Relaxed structures from a DFT study of SiCl4 adsorbed on bare rutile SnO2(110)

They can include metastable forms and reference structures, such as a clean host or a free molecule. Learned potentials proposed many of the starting structures, and made any amorphous part.

A slab (Cl4O96SiSn48), relaxed in r2SCAN+rVV10 with the first 72 atoms held:
149
Lattice="11.7086 0 0 4.0184 10.9974 0 0 0 34" pbc="T T F"
O 7.163 0.916 5
O 9.784 2.749 5
O 12.405 4.582 5
O 3.318 6.415 5
O 5.939 8.248 5
O 8.56 10.081 5
Sn 5.852 0 6.164
Sn 8.473 1.833 6.164
Sn 11.095 3.666 6.164
Sn 13.716 5.498 6.164
Sn 4.628 7.331 6.164
Sn 7.25 9.164 6.164
O 9.682 0.104 6.285
O 4.644 1.728 6.286
O 12.303 1.937 6.285
O 7.265 3.561 6.286
O 3.216 3.77 6.285
O 9.886 5.394 6.286
O 5.837 5.603 6.285
O 12.507 7.226 6.286
O 8.458 7.436 6.285
O 3.42 9.059 6.286
O 11.079 9.269 6.285
O 6.041 10.892 6.286
Sn 11.706 0 6.57
Sn 2.619 1.833 6.57
Sn 5.24 3.666 6.57
Sn 7.861 5.498 6.57
Sn 10.482 7.331 6.57
Sn 13.104 9.164 6.57
O 7.163 0.916 7.616
O 9.784 2.749 7.616
O 12.405 4.582 7.616
O 3.318 6.415 7.616
O 5.939 8.248 7.616
O 8.56 10.08 7.616
O 11.706 0 8.556
O 2.619 1.833 8.556
O 5.24 3.666 8.556
O 7.861 5.499 8.556
O 10.482 7.332 8.556
O 13.103 9.165 8.556
Sn 7.163 0.916 9.634
Sn 9.784 2.749 9.634
Sn 12.405 4.582 9.634
Sn 3.317 6.415 9.634
Sn 5.939 8.248 9.634
Sn 8.56 10.081 9.634
O 9.226 0.756 9.745
O 5.099 1.077 9.744
O 11.848 2.589 9.745
O 7.72 2.91 9.744
O 2.76 4.421 9.745
O 10.341 4.743 9.744
O 5.381 6.254 9.745
O 12.962 6.576 9.744
O 8.002 8.087 9.745
O 3.875 8.409 9.744
O 10.623 9.92 9.745
O 6.496 10.242 9.744
Sn 1.308 0.916 9.898
Sn 3.929 2.749 9.898
Sn 6.551 4.582 9.898
Sn 9.172 6.415 9.898
Sn 11.793 8.248 9.898
Sn 14.414 10.081 9.898
O 11.706 0 11.166
O 2.619 1.833 11.166
O 5.24 3.666 11.166
O 7.861 5.498 11.166
O 10.482 7.331 11.166
O 13.104 9.164 11.166
O 7.163 0.915 11.716
O 9.789 2.751 11.717
O 12.411 4.585 11.725
O 3.312 6.411 11.725
O 5.934 8.244 11.717
O 8.561 10.08 11.716
Sn 5.852 -0.001 12.984
Sn 8.475 1.834 12.978
Sn 11.099 3.67 12.992
Sn 13.716 5.498 13.012
Sn 4.622 7.328 12.992
Sn 7.248 9.163 12.978
O 9.642 0.161 13.14
O 4.684 1.67 13.136
O 12.265 1.993 13.144
O 7.306 3.505 13.135
O 9.923 5.339 13.14
O 5.797 5.658 13.145
O 12.545 7.172 13.146
O 8.418 7.492 13.139
O 3.458 9.006 13.14
O 11.039 9.326 13.14
O 6.079 10.835 13.134
Sn 11.707 0 13.248
Sn 2.62 1.831 13.248
Sn 5.242 3.664 13.248
O 3.178 3.824 13.15
Sn 7.861 5.498 13.248
Sn 10.482 7.331 13.247
Sn 13.104 9.164 13.248
O 7.163 0.917 14.325
O 9.779 2.747 14.321
O 12.395 4.584 14.347
O 3.319 6.425 14.347
O 5.942 8.252 14.321
O 8.558 10.081 14.325
O 2.629 1.808 15.265
O 5.259 3.648 15.264
O 7.862 5.496 15.267
O 10.476 7.337 15.266
O 13.1 9.172 15.266
O 4.018 10.995 15.267
Sn 7.161 0.916 16.306
Sn 9.78 2.746 16.3
Sn 12.404 4.581 16.346
Sn 3.319 6.415 16.346
Sn 5.943 8.25 16.3
Sn 8.56 10.082 16.306
O 2.729 4.466 16.521
O 9.185 0.808 16.598
O 5.138 1.02 16.607
O 11.799 2.634 16.585
O 7.758 2.852 16.608
O 10.368 4.681 16.584
O 5.356 6.315 16.585
O 13 6.523 16.598
O 7.967 8.144 16.598
O 3.923 8.362 16.584
O 10.585 9.975 16.602
O 6.538 10.186 16.608
Sn 1.307 0.916 16.713
Sn 3.928 2.752 16.701
Sn 6.551 4.583 16.712
Sn 9.171 6.411 16.713
Sn 11.794 8.246 16.699
Sn 14.418 10.08 16.712
O 11.705 0.002 17.887
O 2.612 1.848 17.879
O 5.229 3.677 17.879
O 7.859 5.5 17.887
O 10.489 7.326 17.88
O 13.107 9.157 17.88
Cl 12.45 4.388 19.246
Cl 3.493 6.295 19.247
Si 13.478 5.843 20.272
Cl 12.357 7.463 20.529
Cl 2.334 5.026 22.018

A slab (Cl4O96SiSn48), relaxed in r2SCAN+rVV10 with the first 72 atoms held:
149
Lattice="11.7086 0 0 4.0184 10.9974 0 0 0 34" pbc="T T F"
O 7.163 0.916 5
O 9.784 2.749 5
O 12.405 4.582 5
O 3.318 6.415 5
O 5.939 8.248 5
O 8.56 10.081 5
Sn 5.852 0 6.164
Sn 8.473 1.833 6.164
Sn 11.095 3.666 6.164
Sn 13.716 5.498 6.164
Sn 4.628 7.331 6.164
Sn 7.25 9.164 6.164
O 9.682 0.104 6.285
O 4.644 1.728 6.286
O 12.303 1.937 6.285
O 7.265 3.561 6.286
O 3.216 3.77 6.285
O 9.886 5.394 6.286
O 5.837 5.603 6.285
O 12.507 7.226 6.286
O 8.458 7.436 6.285
O 3.42 9.059 6.286
O 11.079 9.269 6.285
O 6.041 10.892 6.286
Sn 11.706 0 6.57
Sn 2.619 1.833 6.57
Sn 5.24 3.666 6.57
Sn 7.861 5.498 6.57
Sn 10.482 7.331 6.57
Sn 13.104 9.164 6.57
O 7.163 0.916 7.616
O 9.784 2.749 7.616
O 12.405 4.582 7.616
O 3.318 6.415 7.616
O 5.939 8.248 7.616
O 8.56 10.08 7.616
O 11.706 0 8.556
O 2.619 1.833 8.556
O 5.24 3.666 8.556
O 7.861 5.499 8.556
O 10.482 7.332 8.556
O 13.103 9.165 8.556
Sn 7.163 0.916 9.634
Sn 9.784 2.749 9.634
Sn 12.405 4.582 9.634
Sn 3.317 6.415 9.634
Sn 5.939 8.248 9.634
Sn 8.56 10.081 9.634
O 9.226 0.756 9.745
O 5.099 1.077 9.744
O 11.848 2.589 9.745
O 7.72 2.91 9.744
O 2.76 4.421 9.745
O 10.341 4.743 9.744
O 5.381 6.254 9.745
O 12.962 6.576 9.744
O 8.002 8.087 9.745
O 3.875 8.409 9.744
O 10.623 9.92 9.745
O 6.496 10.242 9.744
Sn 1.308 0.916 9.898
Sn 3.929 2.749 9.898
Sn 6.551 4.582 9.898
Sn 9.172 6.415 9.898
Sn 11.793 8.248 9.898
Sn 14.414 10.081 9.898
O 11.706 0 11.166
O 2.619 1.833 11.166
O 5.24 3.666 11.166
O 7.861 5.498 11.166
O 10.482 7.331 11.166
O 13.104 9.164 11.166
O 7.173 0.918 11.72
O 9.786 2.746 11.728
O 12.399 4.574 11.72
O 3.32 6.412 11.716
O 5.941 8.245 11.718
O 8.562 10.078 11.716
Sn 5.855 0.001 12.977
Sn 8.48 1.836 13.007
Sn 11.089 3.661 13.007
Sn 13.714 5.496 12.978
Sn 4.628 7.33 12.984
Sn 7.251 9.164 12.984
O 4.683 1.671 13.131
O 7.303 3.506 13.14
O 3.177 3.826 13.144
O 9.924 5.339 13.14
O 5.797 5.659 13.145
O 12.547 7.17 13.131
O 8.419 7.492 13.145
O 3.459 9.001 13.132
O 11.04 9.324 13.144
O 6.082 10.835 13.131
O 9.645 0.158 13.152
Sn 2.621 1.831 13.247
O 12.265 1.991 13.152
Sn 5.241 3.663 13.247
Sn 7.862 5.497 13.248
Sn 10.484 7.33 13.247
Sn 13.105 9.162 13.247
Sn 4.019 10.994 13.248
O 7.149 0.92 14.323
O 12.406 4.596 14.323
O 3.314 6.418 14.326
O 5.937 8.251 14.327
O 8.558 10.084 14.326
O 9.776 2.761 14.364
O 2.639 1.814 15.264
O 5.244 3.656 15.266
O 7.862 5.497 15.266
O 10.491 7.324 15.266
O 13.114 9.138 15.264
O 4.039 10.965 15.263
Sn 7.161 0.912 16.303
Sn 12.409 4.582 16.304
Sn 3.319 6.414 16.308
Sn 5.939 8.247 16.308
Sn 8.56 10.079 16.308
Sn 9.786 2.746 16.378
O 9.182 0.79 16.527
O 11.83 2.642 16.527
O 5.138 1.017 16.617
O 7.747 2.843 16.611
O 2.725 4.476 16.584
O 10.394 4.694 16.612
O 5.347 6.308 16.592
O 13.005 6.518 16.617
O 7.964 8.138 16.592
O 3.917 8.35 16.616
O 10.585 9.972 16.584
O 6.537 10.182 16.616
Sn 1.31 0.917 16.703
Sn 3.927 2.746 16.715
Sn 6.55 4.575 16.706
Sn 9.179 6.413 16.706
Sn 11.797 8.249 16.715
Sn 14.413 10.079 16.703
O 11.687 0.027 17.872
O 2.609 1.839 17.882
O 5.225 3.682 17.882
O 7.873 5.481 17.875
O 10.472 7.351 17.882
O 13.101 9.175 17.882
Cl 10.055 2.358 19.195
Cl 7.176 3.548 20.344
Cl 9.934 5.472 20.339
Si 9.163 3.639 20.578
Cl 9.699 2.876 22.368

A slab (Cl4O96SiSn48), relaxed in r2SCAN+rVV10 with the first 72 atoms held:
149
Lattice="11.7086 0 0 4.0184 10.9974 0 0 0 34" pbc="T T F"
O 7.163 0.916 5
O 9.784 2.749 5
O 12.405 4.582 5
O 3.318 6.415 5
O 5.939 8.248 5
O 8.56 10.081 5
Sn 5.852 0 6.164
Sn 8.473 1.833 6.164
Sn 11.095 3.666 6.164
Sn 13.716 5.498 6.164
Sn 4.628 7.331 6.164
Sn 7.25 9.164 6.164
O 9.682 0.104 6.285
O 4.644 1.728 6.286
O 12.303 1.937 6.285
O 7.265 3.561 6.286
O 3.216 3.77 6.285
O 9.886 5.394 6.286
O 5.837 5.603 6.285
O 12.507 7.226 6.286
O 8.458 7.436 6.285
O 3.42 9.059 6.286
O 11.079 9.269 6.285
O 6.041 10.892 6.286
Sn 11.706 0 6.57
Sn 2.619 1.833 6.57
Sn 5.24 3.666 6.57
Sn 7.861 5.498 6.57
Sn 10.482 7.331 6.57
Sn 13.104 9.164 6.57
O 7.163 0.916 7.616
O 9.784 2.749 7.616
O 12.405 4.582 7.616
O 3.318 6.415 7.616
O 5.939 8.248 7.616
O 8.56 10.08 7.616
O 11.706 0 8.556
O 2.619 1.833 8.556
O 5.24 3.666 8.556
O 7.861 5.499 8.556
O 10.482 7.332 8.556
O 13.103 9.165 8.556
Sn 7.163 0.916 9.634
Sn 9.784 2.749 9.634
Sn 12.405 4.582 9.634
Sn 3.317 6.415 9.634
Sn 5.939 8.248 9.634
Sn 8.56 10.081 9.634
O 9.226 0.756 9.745
O 5.099 1.077 9.744
O 11.848 2.589 9.745
O 7.72 2.91 9.744
O 2.76 4.421 9.745
O 10.341 4.743 9.744
O 5.381 6.254 9.745
O 12.962 6.576 9.744
O 8.002 8.087 9.745
O 3.875 8.409 9.744
O 10.623 9.92 9.745
O 6.496 10.242 9.744
Sn 1.308 0.916 9.898
Sn 3.929 2.749 9.898
Sn 6.551 4.582 9.898
Sn 9.172 6.415 9.898
Sn 11.793 8.248 9.898
Sn 14.414 10.081 9.898
O 11.706 0 11.166
O 2.619 1.833 11.166
O 5.24 3.666 11.166
O 7.861 5.498 11.166
O 10.482 7.331 11.166
O 13.104 9.164 11.166
O 7.163 0.94 11.715
O 9.773 2.765 11.73
O 12.382 4.59 11.715
O 3.352 6.426 11.724
O 8.538 10.052 11.724
O 5.945 8.239 11.751
Sn 8.478 1.837 13.009
Sn 11.089 3.663 13.009
Sn 2.013 5.505 12.953
Sn 9.863 10.993 12.953
O 9.64 0.164 13.13
O 4.675 1.668 13.117
O 12.261 1.997 13.13
O 3.169 3.824 13.107
O 12.553 7.177 13.117
Sn 4.645 7.349 13.06
Sn 7.227 9.154 13.06
O 11.045 9.33 13.107
Sn 2.613 1.834 13.247
O 7.304 3.516 13.179
Sn 5.226 3.658 13.214
O 9.914 5.341 13.179
Sn 7.858 5.502 13.246
O 5.809 5.651 13.183
Sn 10.495 7.342 13.214
O 8.422 7.479 13.183
O 3.454 9.011 13.154
Sn 13.104 9.17 13.247
O 6.074 10.843 13.154
Sn 11.704 0.003 13.254
O 7.152 0.906 14.313
O 12.418 4.589 14.313
O 3.297 6.391 14.316
O 8.59 10.091 14.316
O 9.788 2.743 14.366
O 5.938 8.248 14.436
O 5.185 3.611 15.217
O 10.552 7.364 15.217
O 11.679 0.039 15.268
O 2.598 1.867 15.265
O 7.864 5.494 15.332
O 13.079 9.196 15.265
Sn 7.155 0.915 16.293
Sn 12.409 4.588 16.293
Sn 3.317 6.407 16.297
Sn 8.567 10.078 16.297
Sn 9.782 2.752 16.379
O 7.723 2.881 16.511
O 10.367 4.73 16.511
O 5.342 6.245 16.476
O 8.024 8.121 16.476
O 3.86 8.332 16.5
Sn 5.931 8.259 16.546
O 6.573 10.229 16.5
O 9.16 0.819 16.619
O 5.139 1.026 16.594
O 11.811 2.672 16.619
O 2.721 4.475 16.609
Sn 6.465 4.536 16.551
Sn 9.245 6.48 16.551
O 12.996 6.52 16.594
O 10.587 9.976 16.609
Sn 1.311 0.911 16.71
Sn 3.9 2.728 16.721
Sn 11.823 8.269 16.721
Sn 14.418 10.077 16.71
O 5.261 3.658 17.838
O 10.482 7.309 17.838
O 11.698 0.011 17.872
O 2.603 1.833 17.898
O 7.949 5.374 17.945
O 13.109 9.179 17.898
Cl 6.018 8.134 18.909
Cl 9.54 3.098 19.147
Si 8.332 4.825 19.422
Cl 6.743 4.227 20.477
Cl 9.441 6.112 20.477

A slab (Cl4O96SiSn48), relaxed in r2SCAN+rVV10 with the first 72 atoms held:
149
Lattice="11.7086 0 0 4.0184 10.9974 0 0 0 34" pbc="T T F"
O 7.163 0.916 5
O 9.784 2.749 5
O 12.405 4.582 5
O 3.318 6.415 5
O 5.939 8.248 5
O 8.56 10.081 5
Sn 5.852 0 6.164
Sn 8.473 1.833 6.164
Sn 11.095 3.666 6.164
Sn 13.716 5.498 6.164
Sn 4.628 7.331 6.164
Sn 7.25 9.164 6.164
O 9.682 0.104 6.285
O 4.644 1.728 6.286
O 12.303 1.937 6.285
O 7.265 3.561 6.286
O 3.216 3.77 6.285
O 9.886 5.394 6.286
O 5.837 5.603 6.285
O 12.507 7.226 6.286
O 8.458 7.436 6.285
O 3.42 9.059 6.286
O 11.079 9.269 6.285
O 6.041 10.892 6.286
Sn 11.706 0 6.57
Sn 2.619 1.833 6.57
Sn 5.24 3.666 6.57
Sn 7.861 5.498 6.57
Sn 10.482 7.331 6.57
Sn 13.104 9.164 6.57
O 7.163 0.916 7.616
O 9.784 2.749 7.616
O 12.405 4.582 7.616
O 3.318 6.415 7.616
O 5.939 8.248 7.616
O 8.56 10.08 7.616
O 11.706 0 8.556
O 2.619 1.833 8.556
O 5.24 3.666 8.556
O 7.861 5.499 8.556
O 10.482 7.332 8.556
O 13.103 9.165 8.556
Sn 7.163 0.916 9.634
Sn 9.784 2.749 9.634
Sn 12.405 4.582 9.634
Sn 3.317 6.415 9.634
Sn 5.939 8.248 9.634
Sn 8.56 10.081 9.634
O 9.226 0.756 9.745
O 5.099 1.077 9.744
O 11.848 2.589 9.745
O 7.72 2.91 9.744
O 2.76 4.421 9.745
O 10.341 4.743 9.744
O 5.381 6.254 9.745
O 12.962 6.576 9.744
O 8.002 8.087 9.745
O 3.875 8.409 9.744
O 10.623 9.92 9.745
O 6.496 10.242 9.744
Sn 1.308 0.916 9.898
Sn 3.929 2.749 9.898
Sn 6.551 4.582 9.898
Sn 9.172 6.415 9.898
Sn 11.793 8.248 9.898
Sn 14.414 10.081 9.898
O 11.706 0 11.166
O 2.619 1.833 11.166
O 5.24 3.666 11.166
O 7.861 5.498 11.166
O 10.482 7.331 11.166
O 13.104 9.164 11.166
O 7.14 0.924 11.715
O 9.818 2.76 11.724
O 3.295 6.386 11.724
O 5.939 8.272 11.715
O 8.549 10.096 11.73
O 12.411 4.573 11.751
Sn 8.479 1.839 12.954
Sn 4.62 7.328 12.953
Sn 7.254 9.168 13.009
Sn 9.865 10.994 13.009
O 9.636 0.158 13.107
O 7.31 3.511 13.117
Sn 11.111 3.683 13.06
Sn 13.694 5.489 13.06
O 5.802 5.665 13.107
O 8.417 7.496 13.13
O 3.451 9 13.117
O 11.037 9.328 13.13
O 4.672 1.675 13.179
Sn 2.616 1.837 13.246
O 12.275 1.985 13.183
Sn 5.252 3.676 13.214
O 3.18 3.813 13.183
O 9.921 5.345 13.154
Sn 7.862 5.504 13.247
O 12.54 7.178 13.154
Sn 13.098 9.166 13.248
O 6.08 10.848 13.179
Sn 15.71 10.989 13.214
Sn 10.48 7.335 13.254
O 7.176 0.923 14.314
O 9.764 2.724 14.316
O 3.347 6.426 14.316
O 5.928 8.237 14.313
O 12.405 4.582 14.436
O 8.564 10.075 14.366
O 5.31 3.697 15.217
O 15.67 10.943 15.217
O 2.622 1.829 15.333
O 7.836 5.53 15.265
O 10.454 7.372 15.268
O 13.082 9.199 15.265
Sn 7.167 0.922 16.294
Sn 9.784 2.741 16.297
Sn 3.325 6.412 16.297
Sn 5.931 8.246 16.293
Sn 8.558 10.083 16.378
O 5.124 1.063 16.514
O 11.808 2.579 16.477
O 2.782 4.455 16.477
Sn 12.397 4.593 16.547
O 10.326 4.667 16.5
O 13.039 6.563 16.499
O 6.499 10.213 16.508
O 9.187 0.81 16.611
Sn 1.223 0.87 16.552
Sn 4.003 2.814 16.552
O 7.754 2.854 16.594
O 5.344 6.31 16.609
O 7.936 8.15 16.62
O 3.915 8.358 16.593
O 10.587 10.004 16.62
Sn 6.58 4.603 16.72
Sn 9.176 6.411 16.71
Sn 11.796 8.242 16.71
Sn 14.385 10.06 16.721
O 5.24 3.644 17.838
O 4.039 10.988 17.839
O 2.708 1.707 17.946
O 7.867 5.512 17.898
O 10.475 7.341 17.872
O 13.088 9.163 17.898
Cl 12.485 4.469 18.909
Cl 8.303 10.417 19.148
Si 3.092 1.156 19.423
Cl 1.502 0.572 20.483
Cl 4.217 2.431 20.473
